Relaxed structures from a DFT study of a Si dangling bond (backed by three O) near the interface of SiO2 on the polar faces of 4H-SiC

They can include metastable forms and reference structures, such as a clean host or a free molecule. Learned potentials proposed many of the starting structures, and made any amorphous part.

A reaction's end (C91H9O63Si120, net moment 1 μB), relaxed in r2SCAN:
283
Lattice="11.0972 0 0 -0.4268 11.089 0 -0.8096 0.6209 25.9901" pbc="T T T"
C 4.058 4.632 0.501
C 4.929 1.632 0.641
C 3.167 7.623 0.622
C 7.958 1.038 0.73
C 0.969 5.299 0.722
C 6.155 6.86 0.695
C 8.273 9.024 0.696
C 10.848 0.109 0.756
C 1.883 2.38 0.753
C 10.01 3.049 0.778
C 7.03 3.887 0.772
C 9.18 6.064 0.809
C 0.18 8.286 0.796
C 5.3 9.813 0.777
C 2.314 10.558 0.751
Si 3.623 2.895 1.228
Si 2.751 5.85 1.165
Si 6.593 2.172 1.342
Si 5.735 5.127 1.289
Si 7.851 7.318 1.346
Si 4.874 8.082 1.327
Si 1.892 8.816 1.336
Si 7.03 10.318 1.264
Si 1.456 0.659 1.373
Si 0.602 3.576 1.377
Si 8.735 4.315 1.384
Si -0.228 6.582 1.429
Si 9.98 9.497 1.371
Si 4.03 11.04 1.356
Si 9.63 1.362 1.488
C 2.748 5.84 3.121
C 6.591 2.148 3.23
C 3.617 2.896 3.158
C 5.726 5.109 3.19
C 7.873 7.316 3.229
C 4.875 8.069 3.212
C 1.902 8.803 3.226
C 7.031 10.309 3.186
C 4.032 11.033 3.236
C 1.466 0.666 3.254
C 9.599 1.385 3.324
C 0.616 3.606 3.256
C 8.733 4.353 3.257
C -0.224 6.569 3.283
C 9.997 9.518 3.253
Si 5.307 3.384 3.838
Si 2.338 4.123 3.816
Si 4.446 6.338 3.819
Si 1.494 7.069 3.846
Si 6.589 8.569 3.832
Si 6.168 0.426 3.856
Si 3.182 1.176 3.851
Si 0.207 1.893 3.915
Si 8.296 2.63 3.885
Si 10.442 4.841 3.887
Si 7.435 5.592 3.85
Si 9.579 7.802 3.884
Si 3.604 9.304 3.86
Si 0.616 10.024 3.875
Si 8.723 10.748 3.893
C 5.31 3.379 5.74
C 2.34 4.123 5.73
C 7.439 5.594 5.743
C 4.451 6.341 5.725
C 1.491 7.071 5.744
C 6.587 8.563 5.733
C 6.167 0.415 5.75
C 3.181 1.171 5.756
C 0.198 1.895 5.791
C 8.294 2.63 5.767
C 10.44 4.847 5.766
C 9.582 7.805 5.767
C 3.605 9.302 5.756
C 0.619 10.027 5.771
C 8.722 10.753 5.775
Si 1.479 0.667 6.401
Si 9.576 1.394 6.385
Si 6.583 2.136 6.376
Si 3.61 2.891 6.384
Si 0.637 3.627 6.38
Si 8.725 4.359 6.371
Si 5.727 5.109 6.359
Si 2.76 5.842 6.38
Si -0.219 6.576 6.37
Si 7.862 7.325 6.362
Si 4.882 8.065 6.369
Si 1.905 8.796 6.388
Si 10.008 9.53 6.397
Si 7.013 10.276 6.394
Si 4.034 11.024 6.388
C 8.729 4.358 8.249
C 5.724 5.111 8.244
C -0.215 6.582 8.248
C 7.86 7.332 8.239
C 1.477 0.67 8.292
C 9.575 1.392 8.258
C 6.579 2.127 8.26
C 3.611 2.886 8.285
C 0.642 3.628 8.259
C 2.757 5.842 8.28
C 4.884 8.064 8.266
C 1.905 8.797 8.279
C 10.009 9.535 8.283
C 7.012 10.28 8.287
C 4.032 11.021 8.286
Si 6.99 3.858 8.841
Si 9.16 6.114 8.831
Si 7.872 0.918 8.918
Si 4.88 1.652 8.94
Si 1.907 2.401 8.926
Si 10.037 3.107 8.854
Si 4.031 4.609 8.92
Si 1.05 5.347 8.913
Si 6.162 6.831 8.891
Si 3.186 7.566 8.919
Si 0.195 8.301 8.904
Si 8.294 9.046 8.906
Si 5.306 9.784 8.924
Si 2.329 10.523 8.918
Si -0.666 11.267 8.911
C 10.048 3.096 10.716
C 6.982 3.85 10.693
C 9.159 6.12 10.681
C 7.875 0.923 10.83
C 1.905 2.41 10.834
C 4.035 4.61 10.828
C 1.049 5.344 10.825
C 6.163 6.831 10.79
C 3.19 7.569 10.826
C 0.191 8.296 10.796
C 8.293 9.046 10.802
C 5.307 9.785 10.829
C 2.324 10.525 10.807
C -0.671 11.275 10.804
C 4.877 1.651 10.871
Si 8.729 4.356 11.112
Si 1.469 0.676 11.417
Si 5.768 5.093 11.398
Si -0.26 6.562 11.406
Si 7.879 7.3 11.397
Si 1.894 8.8 11.427
Si 10.011 9.544 11.405
Si 7.017 10.28 11.448
Si 9.584 1.427 11.46
Si 6.603 2.165 11.457
Si 3.598 2.902 11.506
Si 0.601 3.623 11.463
Si 2.761 5.845 11.462
Si 4.899 8.061 11.471
Si 4.019 10.999 11.485
C 8.736 4.34 12.837
C 1.474 0.678 13.275
C 5.812 5.081 13.28
C -0.288 6.535 13.31
C 7.897 7.272 13.296
C 1.875 8.797 13.303
C 10.013 9.56 13.276
C 7.017 10.28 13.338
C 9.581 1.454 13.44
C 6.616 2.177 13.392
C 0.562 3.627 13.419
C 2.78 5.859 13.37
C 4.916 8.055 13.415
C 4.016 10.981 13.408
C 3.58 2.921 13.47
Si 7.633 5.439 13.812
Si 8.352 2.88 13.894
Si 10.192 4.794 13.865
Si 4.551 6.299 13.934
Si 1.417 7.074 13.908
Si 9.593 7.816 13.861
Si 0.615 10.046 13.898
Si 8.726 10.779 13.942
Si 6.165 0.429 13.973
Si 3.161 1.148 13.972
Si 0.223 1.875 14.004
Si 5.344 3.413 13.973
Si 6.659 8.528 13.976
Si 3.553 9.217 14.043
Si 2.244 4.196 14.053
C 8.715 4.408 15.162
H 1.257 7.148 15.355
O 9.534 7.95 15.493
O 0.669 10.214 15.546
O 6.049 0.437 15.589
O 2.957 1.029 15.605
O 5.506 3.623 15.606
O 4.787 6.163 15.565
O 6.984 8.567 15.611
O 8.73 10.524 15.576
O 0.428 1.662 15.666
O 1.991 4.48 15.671
O 3.325 8.943 15.661
Si 8.483 9.013 16.145
Si 1.53 0.547 16.234
H 8.695 4.449 16.248
Si 5.182 4.913 16.532
H 10.394 1.749 17.102
Si 2.395 5.131 17.109
O 2.439 6.748 17.106
Si 3.076 8.244 17.121
Si 6.217 0.747 17.152
O 7.439 1.789 17.317
O 3.876 4.567 17.422
O 6.274 5.282 17.66
O 8.753 8.964 17.713
O 4.879 1.444 17.761
O 4.539 8.178 17.794
O 1.224 11.507 17.835
O 6.086 10.402 17.864
O 10.005 1.524 17.959
O 2.087 9.105 18.073
O 1.494 4.58 18.336
Si 8.597 2.154 18.387
O 8.721 3.775 18.519
Si 5.579 9.067 18.638
O 8.949 6.483 18.701
Si 8.389 7.988 18.946
Si 1.475 10.326 18.947
O 6.776 8.064 19.052
Si 4.552 2.214 19.155
O 2.989 2.601 19.285
Si 5.882 5.037 19.256
O 5.489 3.481 19.415
Si 8.701 5.078 19.486
Si 1.877 3.701 19.659
H 4.83 5.932 19.732
O 0.059 10.018 19.65
O 8.146 1.454 19.778
O 4.856 9.566 19.98
O 7.227 5.232 20.139
O 0.522 2.994 20.201
O 2.501 10.666 20.176
O 4.96 1.169 20.311
O 9.045 8.587 20.282
O 9.8 4.871 20.645
Si 4.053 10.766 20.679
Si 10.087 9.696 20.819
O 2.429 4.651 20.882
Si 8.66 1.168 21.278
Si -0.521 3.603 21.297
O 9.247 10.99 21.309
H 3.958 7.329 21.463
O 9.513 2.478 21.727
O 1.043 6.7 21.751
O -0.232 9.033 22.077
O 7.344 0.93 22.212
Si 1.646 5.252 22.177
O 4.516 10.659 22.23
O 0.405 4.221 22.498
Si 0.19 7.642 22.756
Si 5.618 11.52 23.069
O 9.96 6.801 23.201
O 2.524 5.514 23.512
O 5.215 1.569 23.831
O 1.14 7.917 24.045
O 8.83 4.461 24.095
O 4.104 3.701 24.219
O 9.764 2.033 24.313
O 5.077 5.989 24.307
O 3.935 8.184 24.269
O 6.676 8.245 24.274
O 2.385 10.116 24.329
O 8.706 10.375 24.328
O 6.158 10.652 24.309
O -0.004 11.237 24.327
O 2.616 1.584 24.363
Si 9.587 5.879 24.468
Si 3.675 5.176 24.605
Si 4.07 2.205 24.747
Si 5.32 7.512 24.817
Si 2.439 8.561 24.763
Si 7.314 9.669 24.833
Si 1.496 11.319 24.899
Si 9.63 11.626 24.882
Si 8.795 3.122 25.041
O 7.443 2.141 25.321
O -0.096 5.665 25.281
O 8.545 6.764 25.35
H 0.992 3.012 25.648
H 6.252 4.496 25.667
H -0.649 8.86 25.691
H 4.458 10.445 25.674

A reaction's end (C91H9O63Si120, net moment 1 μB), relaxed in HSE06:
283
Lattice="11.0972 0 0 -0.4268 11.089 0 -0.8096 0.6209 25.9901" pbc="T T T"
C 4.056 4.634 0.514
C 3.164 7.626 0.638
C 7.961 1.049 0.742
C 4.933 1.634 0.658
C 0.966 5.301 0.733
C 6.152 6.865 0.715
C 8.27 9.033 0.712
C 10.848 0.115 0.779
C 1.884 2.382 0.772
C 10.011 3.053 0.802
C 7.029 3.892 0.789
C 9.181 6.069 0.815
C 0.179 8.291 0.815
C 5.302 9.819 0.791
C 2.315 10.562 0.771
Si 3.625 2.898 1.243
Si 2.748 5.852 1.18
Si 5.733 5.13 1.303
Si 4.872 8.088 1.341
Si 7.031 10.329 1.281
Si 1.457 0.663 1.392
Si 6.594 2.177 1.361
Si 0.604 3.58 1.396
Si 8.734 4.321 1.401
Si -0.229 6.586 1.446
Si 7.851 7.323 1.358
Si 1.892 8.82 1.354
Si 9.978 9.501 1.387
Si 4.032 11.045 1.371
Si 9.63 1.367 1.509
C 2.748 5.844 3.131
C 6.592 2.153 3.245
C 3.618 2.899 3.169
C 5.725 5.113 3.202
C 7.873 7.321 3.239
C 4.874 8.074 3.223
C 1.903 8.807 3.239
C 7.032 10.314 3.198
C 4.033 11.037 3.248
C 1.466 0.669 3.269
C 9.6 1.389 3.342
C 0.617 3.61 3.272
C 8.733 4.359 3.271
C -0.224 6.573 3.297
C 9.997 9.522 3.266
Si 5.307 3.388 3.848
Si 2.34 4.127 3.826
Si 4.445 6.343 3.827
Si 6.589 8.573 3.839
Si 6.168 0.43 3.866
Si 3.183 1.18 3.862
Si 0.208 1.897 3.927
Si 8.296 2.634 3.896
Si 10.443 4.845 3.897
Si 7.435 5.596 3.858
Si 1.495 7.073 3.856
Si 9.579 7.805 3.893
Si 3.604 9.308 3.87
Si 0.616 10.027 3.885
Si 8.723 10.751 3.904
C 5.31 3.382 5.746
C 2.342 4.127 5.735
C 7.439 5.597 5.748
C 4.451 6.345 5.729
C 1.492 7.074 5.749
C 6.588 8.567 5.737
C 6.168 0.418 5.756
C 3.182 1.174 5.762
C 0.199 1.898 5.798
C 8.294 2.633 5.773
C 10.441 4.85 5.773
C 9.582 7.808 5.773
C 3.605 9.306 5.762
C 0.619 10.031 5.777
C 8.722 10.755 5.782
Si 1.48 0.67 6.405
Si 9.577 1.396 6.387
Si 6.583 2.139 6.378
Si 3.611 2.894 6.388
Si 0.639 3.63 6.382
Si 8.725 4.363 6.373
Si 5.727 5.113 6.36
Si 2.761 5.845 6.383
Si -0.218 6.58 6.371
Si 7.862 7.329 6.362
Si 4.882 8.069 6.371
Si 1.906 8.799 6.39
Si 10.008 9.533 6.4
Si 7.012 10.279 6.397
Si 4.035 11.028 6.391
C 8.73 4.36 8.249
C 5.724 5.115 8.242
C -0.213 6.585 8.245
C 7.86 7.336 8.236
C 1.478 0.673 8.292
C 9.575 1.393 8.257
C 6.579 2.129 8.259
C 3.612 2.888 8.284
C 0.644 3.631 8.257
C 2.758 5.844 8.279
C 4.885 8.067 8.264
C 1.906 8.8 8.279
C 10.01 9.538 8.282
C 7.012 10.283 8.286
C 4.033 11.024 8.286
Si 10.039 3.108 8.848
Si 6.99 3.861 8.833
Si 9.161 6.118 8.823
Si 7.873 0.921 8.915
Si 4.881 1.655 8.939
Si 1.908 2.404 8.924
Si 4.032 4.611 8.916
Si 1.051 5.349 8.91
Si 6.162 6.834 8.886
Si 3.187 7.569 8.915
Si 0.197 8.304 8.9
Si 8.295 9.049 8.902
Si 5.307 9.787 8.92
Si 2.33 10.526 8.915
Si -0.666 11.269 8.907
C 10.052 3.096 10.706
C 6.981 3.851 10.681
C 9.161 6.124 10.669
C 7.876 0.926 10.822
C 1.906 2.412 10.827
C 4.036 4.612 10.82
C 1.05 5.345 10.816
C 6.164 6.833 10.781
C 3.191 7.57 10.818
C 0.192 8.298 10.788
C 8.293 9.048 10.794
C 5.307 9.787 10.822
C 2.326 10.527 10.801
C -0.67 11.277 10.796
C 4.878 1.653 10.865
Si 8.731 4.357 11.088
Si 1.47 0.678 11.405
Si 6.604 2.167 11.446
Si 5.77 5.095 11.384
Si 2.763 5.846 11.45
Si -0.26 6.563 11.393
Si 7.88 7.301 11.383
Si 1.895 8.802 11.416
Si 10.012 9.545 11.392
Si 7.018 10.283 11.436
Si 9.585 1.428 11.451
Si 3.599 2.904 11.496
Si 0.602 3.624 11.455
Si 4.899 8.063 11.46
Si 4.02 11.001 11.477
C 8.738 4.34 12.81
C 1.473 0.68 13.261
C 5.816 5.083 13.262
C -0.287 6.533 13.292
C 7.899 7.27 13.277
C 1.876 8.798 13.29
C 10.014 9.56 13.26
C 7.017 10.283 13.324
C 9.58 1.455 13.426
C 6.619 2.18 13.375
C 0.562 3.628 13.407
C 2.783 5.861 13.352
C 4.917 8.058 13.399
C 4.017 10.982 13.399
C 3.579 2.923 13.455
Si 10.191 4.794 13.839
Si 7.636 5.438 13.785
Si 9.594 7.815 13.84
Si 8.354 2.884 13.868
Si 4.554 6.301 13.913
Si 1.419 7.073 13.889
Si 0.616 10.048 13.879
Si 8.727 10.776 13.924
Si 6.167 0.433 13.96
Si 3.158 1.149 13.957
Si 0.222 1.875 13.989
Si 5.345 3.416 13.951
Si 2.245 4.199 14.037
Si 6.662 8.528 13.954
Si 3.554 9.217 14.03
C 8.717 4.408 15.126
H 1.259 7.143 15.336
O 4.794 6.166 15.54
O 9.537 7.944 15.469
O 0.668 10.216 15.523
O 6.059 0.455 15.575
O 2.948 1.031 15.587
O 0.423 1.659 15.649
O 5.5 3.628 15.582
O 6.991 8.561 15.583
O 3.327 8.944 15.648
O 8.733 10.512 15.554
O 1.999 4.487 15.655
Si 8.485 9.002 16.119
Si 1.525 0.546 16.213
H 8.698 4.449 16.211
Si 5.186 4.918 16.505
Si 6.217 0.75 17.14
H 10.389 1.768 17.084
Si 2.401 5.145 17.088
O 2.438 6.759 17.079
Si 3.073 8.253 17.108
O 7.441 1.782 17.325
O 3.884 4.59 17.402
O 6.29 5.271 17.625
O 4.88 1.447 17.75
O 8.748 8.944 17.686
O 4.526 8.193 17.798
O 6.076 10.403 17.841
O 1.218 11.496 17.814
O 10.008 1.551 17.943
O 2.075 9.103 18.057
O 1.508 4.603 18.321
Si 8.599 2.161 18.384
O 8.708 3.782 18.512
Si 5.575 9.079 18.631
O 8.94 6.482 18.709
Si 8.383 7.99 18.931
Si 1.474 10.324 18.932
O 6.773 8.077 19.041
Si 4.545 2.221 19.136
Si 5.87 5.045 19.225
O 2.988 2.622 19.261
O 5.493 3.481 19.391
Si 8.687 5.077 19.485
Si 1.883 3.723 19.643
O 0.068 10.023 19.656
O 8.17 1.46 19.779
O 4.871 9.593 19.973
O 7.208 5.231 20.13
O 0.526 3.02 20.177
O 2.509 10.666 20.152
O 4.941 1.188 20.301
O 9.046 8.597 20.257
O 9.776 4.855 20.648
Si 4.054 10.782 20.667
Si 10.089 9.69 20.813
O 2.437 4.661 20.872
H 4.383 6.792 21.169
Si 8.673 1.165 21.278
Si -0.515 3.602 21.286
O 9.245 10.977 21.309
O 9.546 2.459 21.729
H 4.289 7.346 21.659
O 1.053 6.696 21.766
O -0.241 9.011 22.069
O 7.35 0.94 22.205
Si 1.658 5.246 22.175
O 4.519 10.683 22.217
O 0.416 4.216 22.481
Si 0.195 7.634 22.765
Si 5.624 11.531 23.063
O 9.973 6.792 23.224
O 2.529 5.49 23.516
O 5.222 1.57 23.841
O 1.147 7.922 24.048
O 8.832 4.463 24.128
O 4.122 3.702 24.244
O 9.753 2.034 24.338
O 5.071 5.997 24.332
O 3.932 8.19 24.289
O 6.671 8.25 24.305
O 6.166 10.655 24.295
O 2.627 1.585 24.383
O 2.377 10.12 24.351
O 8.71 10.38 24.359
O -0.003 11.255 24.352
Si 9.59 5.879 24.492
Si 3.676 5.174 24.619
Si 4.081 2.205 24.762
Si 5.314 7.518 24.84
Si 2.436 8.566 24.78
Si 7.311 9.678 24.848
Si 1.497 11.327 24.92
Si 9.63 11.632 24.907
Si 8.795 3.124 25.069
O -0.1 5.67 25.312
O 7.444 2.147 25.357
O 8.552 6.764 25.373
H 0.993 3.012 25.668
H 6.25 4.5 25.686
H -0.649 8.867 25.711
H 4.463 10.45 25.689

A reaction's end (C91H9O63Si120, net moment 1 μB), relaxed in HSE06:
283
Lattice="11.0972 0 0 -0.4268 11.089 0 -0.8096 0.6209 25.9901" pbc="T T T"
C 4.055 4.636 0.513
C 3.162 7.627 0.637
C 7.96 1.05 0.742
C 4.932 1.635 0.657
C 0.965 5.302 0.732
C 6.151 6.865 0.714
C 8.269 9.034 0.711
C 10.847 0.116 0.778
C 1.883 2.384 0.771
C 10.01 3.054 0.802
C 7.028 3.893 0.789
C 9.18 6.071 0.814
C 0.178 8.293 0.815
C 5.301 9.82 0.79
C 2.314 10.564 0.771
Si 3.624 2.899 1.242
Si 2.747 5.854 1.18
Si 5.732 5.131 1.302
Si 4.871 8.089 1.34
Si 7.03 10.33 1.281
Si 1.455 0.664 1.392
Si 6.593 2.178 1.361
Si 0.603 3.581 1.396
Si 8.733 4.322 1.4
Si -0.23 6.587 1.445
Si 7.849 7.324 1.357
Si 1.89 8.822 1.353
Si 9.977 9.503 1.386
Si 4.031 11.046 1.371
Si 9.629 1.368 1.509
C 2.747 5.845 3.13
C 6.59 2.154 3.244
C 3.617 2.9 3.168
C 5.723 5.114 3.201
C 7.872 7.322 3.238
C 4.873 8.075 3.222
C 1.901 8.808 3.239
C 7.03 10.315 3.197
C 4.031 11.038 3.248
C 1.465 0.67 3.269
C 9.598 1.39 3.341
C 0.616 3.611 3.271
C 8.732 4.359 3.27
C -0.225 6.574 3.296
C 9.995 9.524 3.266
Si 5.306 3.389 3.847
Si 2.338 4.128 3.825
Si 4.444 6.344 3.827
Si 6.588 8.574 3.838
Si 6.167 0.431 3.866
Si 3.182 1.181 3.861
Si 0.207 1.897 3.926
Si 8.295 2.635 3.895
Si 10.442 4.846 3.897
Si 7.433 5.597 3.858
Si 1.494 7.074 3.855
Si 9.578 7.806 3.892
Si 3.603 9.309 3.869
Si 0.615 10.028 3.885
Si 8.722 10.752 3.904
C 5.309 3.383 5.745
C 2.341 4.128 5.735
C 7.438 5.598 5.747
C 4.45 6.346 5.729
C 1.491 7.075 5.748
C 6.587 8.568 5.736
C 6.167 0.419 5.756
C 3.181 1.175 5.761
C 0.198 1.899 5.798
C 8.293 2.634 5.773
C 10.44 4.851 5.772
C 9.581 7.809 5.772
C 3.604 9.306 5.761
C 0.618 10.031 5.777
C 8.72 10.756 5.782
Si 1.479 0.67 6.404
Si 9.576 1.397 6.386
Si 6.582 2.14 6.378
Si 3.61 2.895 6.387
Si 0.638 3.631 6.381
Si 8.724 4.364 6.373
Si 5.726 5.114 6.36
Si 2.76 5.846 6.382
Si -0.219 6.581 6.371
Si 7.861 7.33 6.362
Si 4.881 8.069 6.37
Si 1.905 8.8 6.39
Si 10.007 9.534 6.4
Si 7.011 10.28 6.396
Si 4.034 11.029 6.391
C 8.729 4.361 8.249
C 5.723 5.116 8.241
C -0.214 6.585 8.245
C 7.859 7.337 8.235
C 1.477 0.674 8.291
C 9.574 1.394 8.256
C 6.578 2.13 8.258
C 3.611 2.889 8.284
C 0.643 3.632 8.257
C 2.757 5.845 8.278
C 4.884 8.068 8.263
C 1.905 8.8 8.278
C 10.009 9.539 8.281
C 7.011 10.283 8.286
C 4.032 11.024 8.285
Si 10.038 3.109 8.847
Si 6.989 3.861 8.833
Si 9.16 6.119 8.822
Si 7.872 0.922 8.914
Si 4.88 1.655 8.938
Si 1.908 2.405 8.923
Si 4.031 4.612 8.915
Si 1.05 5.35 8.909
Si 6.161 6.835 8.886
Si 3.186 7.569 8.914
Si 0.196 8.304 8.899
Si 8.294 9.05 8.901
Si 5.306 9.788 8.92
Si 2.329 10.526 8.914
Si -0.667 11.27 8.906
C 10.05 3.096 10.705
C 6.98 3.851 10.681
C 9.16 6.125 10.668
C 7.876 0.926 10.822
C 1.905 2.413 10.826
C 4.035 4.612 10.819
C 1.049 5.346 10.816
C 6.163 6.834 10.78
C 3.191 7.571 10.818
C 0.192 8.298 10.787
C 8.293 9.049 10.793
C 5.306 9.788 10.822
C 2.325 10.528 10.801
C -0.671 11.278 10.796
C 4.877 1.654 10.865
Si 8.73 4.358 11.087
Si 1.469 0.679 11.404
Si 6.603 2.168 11.446
Si 5.769 5.096 11.384
Si 2.762 5.846 11.45
Si -0.26 6.564 11.393
Si 7.879 7.302 11.383
Si 1.894 8.802 11.415
Si 10.011 9.546 11.391
Si 7.017 10.283 11.436
Si 9.584 1.429 11.45
Si 3.598 2.905 11.497
Si 0.601 3.625 11.454
Si 4.899 8.064 11.46
Si 4.019 11.001 11.477
C 8.737 4.34 12.809
C 1.473 0.68 13.26
C 5.815 5.084 13.262
C -0.288 6.533 13.292
C 7.898 7.271 13.276
C 1.875 8.799 13.288
C 10.014 9.56 13.259
C 7.017 10.283 13.323
C 9.58 1.455 13.425
C 6.618 2.181 13.375
C 0.561 3.628 13.405
C 2.782 5.861 13.352
C 4.917 8.058 13.4
C 4.017 10.983 13.398
C 3.579 2.925 13.456
Si 10.191 4.794 13.839
Si 7.636 5.438 13.785
Si 9.593 7.816 13.839
Si 8.353 2.884 13.868
Si 4.553 6.301 13.914
Si 1.418 7.074 13.889
Si 0.615 10.048 13.878
Si 8.726 10.777 13.923
Si 6.167 0.434 13.96
Si 3.158 1.15 13.957
Si 0.222 1.875 13.988
Si 5.346 3.417 13.953
Si 2.243 4.2 14.037
Si 6.662 8.528 13.954
Si 3.553 9.217 14.029
C 8.717 4.409 15.126
H 1.259 7.144 15.336
O 4.791 6.164 15.542
O 9.537 7.945 15.468
O 0.667 10.216 15.522
O 6.059 0.454 15.575
O 2.948 1.03 15.586
O 0.423 1.659 15.648
O 5.508 3.63 15.582
O 6.991 8.562 15.583
O 3.323 8.942 15.646
O 8.733 10.514 15.553
O 1.988 4.489 15.652
Si 8.486 9.004 16.118
Si 1.525 0.545 16.212
H 8.699 4.449 16.211
Si 5.181 4.916 16.508
Si 6.215 0.755 17.139
H 10.39 1.767 17.081
Si 2.396 5.14 17.087
O 2.441 6.754 17.081
Si 3.071 8.251 17.106
O 7.443 1.783 17.323
O 3.876 4.575 17.395
O 6.269 5.278 17.639
O 4.881 1.457 17.745
O 8.751 8.945 17.684
O 4.525 8.197 17.793
O 6.07 10.409 17.847
O 1.218 11.494 17.812
O 10.01 1.549 17.941
O 2.071 9.098 18.056
O 1.504 4.599 18.322
Si 8.602 2.161 18.382
O 8.711 3.782 18.507
Si 5.575 9.079 18.629
O 8.943 6.482 18.706
Si 8.385 7.989 18.928
Si 1.473 10.322 18.93
O 6.774 8.077 19.034
Si 4.543 2.223 19.136
Si 5.872 5.04 19.232
O 2.983 2.614 19.266
O 5.476 3.488 19.401
Si 8.688 5.076 19.481
Si 1.879 3.718 19.644
H 4.821 5.939 19.698
O 0.067 10.023 19.655
O 8.171 1.463 19.777
O 4.87 9.58 19.977
O 7.21 5.233 20.122
O 2.51 10.66 20.149
O 0.523 3.016 20.179
O 4.946 1.179 20.291
O 9.045 8.596 20.256
O 9.775 4.853 20.646
Si 4.055 10.776 20.665
Si 10.088 9.69 20.812
O 2.431 4.659 20.872
Si 8.671 1.165 21.276
Si -0.518 3.6 21.287
O 9.243 10.976 21.307
H 4.183 7.286 21.534
O 9.542 2.459 21.731
O 1.051 6.695 21.765
O -0.243 9.012 22.068
O 7.347 0.939 22.203
Si 1.653 5.244 22.175
O 4.518 10.684 22.215
O 0.411 4.215 22.482
Si 0.194 7.635 22.764
Si 5.622 11.531 23.062
O 9.972 6.793 23.224
O 2.528 5.49 23.514
O 5.22 1.57 23.839
O 1.146 7.923 24.047
O 8.829 4.465 24.127
O 4.122 3.703 24.243
O 9.752 2.036 24.338
O 5.068 6 24.326
O 3.931 8.194 24.293
O 6.671 8.252 24.304
O 6.164 10.656 24.294
O 2.626 1.587 24.383
O 2.374 10.121 24.35
O 8.708 10.381 24.358
O -0.004 11.257 24.352
Si 9.589 5.88 24.492
Si 3.675 5.175 24.617
Si 4.08 2.206 24.762
Si 5.312 7.52 24.838
Si 2.434 8.569 24.779
Si 7.31 9.68 24.848
Si 1.495 11.329 24.92
Si 9.628 11.634 24.907
Si 8.793 3.126 25.069
O -0.101 5.671 25.311
O 7.442 2.148 25.357
O 8.551 6.766 25.373
H 0.991 3.012 25.667
H 6.249 4.501 25.685
H -0.651 8.868 25.711
H 4.462 10.452 25.688
